Computed properties of Y4Te3Se4 (C2/m)

This crystal was built from Y4Te3S4 (C2/m; itself a constructed crystal) by replacing S by Se.

Structure relaxed by r2SCAN in our DFT code. Also run on that structure: the hybrid HSE06 (VASP). Relaxed separately: PBEsol (our DFT code).

Computing times, on virtual CPUs of a shared AMD EPYC server
Method | k-points | One run
r2SCAN (our DFT code) | 4×4×4 | 87 s on 1 CPU
PBEsol (our DFT code) | 4×4×4 | 52 s on 1 CPU
r2SCAN+D3(BJ)-ATM (our DFT code) | 4×4×4 | 44 s on 1 CPU
TM (VASP) | 4×4×4 | not given
HSE06 (VASP) | 2×2×2 | not given
DD-RSH-CAM (VASP) | 2×2×2 | not given
One run is the wall time to compute the 11-atom cell from scratch, at fixed geometry with those k-points, plus any analysis of its bands, orbitals and charges, which differs between methods. One run of DD-RSH-CAM (VASP) leaves out the run for its permittivity.

A machine-learned potential finds that this structure, once disturbed, distorts and gains at least 5 meV per atom. Spin-orbit coupling is left out of the properties listed below, though the crystal holds Te.

The crystal is monoclinic (C2/m). Its primitive cell in fractional coordinates:
a, b, c = 7.838, 7.838, 6.996 Å; α, β, γ = 96.88°, 96.88°, 126.89°
Se 0.711 0.289 0
Se 0.289 0.711 0
Se 0.794 0.206 0.5
Se 0.206 0.794 0.5
Y 0.8986 0.5832 0.7445
Y 0.1014 0.4168 0.2555
Y 0.4168 0.1014 0.2555
Y 0.5832 0.8986 0.7445
Te 0 0 0
Te 0.3768 0.3768 0.6257
Te 0.6232 0.6232 0.3743

Y has 4 Se at 2.81 to 2.89 and 3 Te at 3.11 to 3.34 Å.

Band gap (eV): r2SCAN gives 1.67, HSE06 gives 2.16, PBEsol gives 1.20
Formation energy (eV/atom): r2SCAN gives −1.847, PBEsol gives −1.583
Volume per atom (Å³): r2SCAN gives 30.11, PBEsol gives 28.73
Bulk modulus (GPa): PBEsol gives 49
Harmonic-mean electron mass (m_e): r2SCAN gives 0.549
Mean electronic permittivity: r2SCAN gives 7.59, PBEsol gives 9.38

In r2SCAN the gap is indirect; the valence edge is mainly Te p and Se p; the conduction edge is mainly Te p and Y d.

At 0 K, r2SCAN finds a vibration that is very soft or unstable.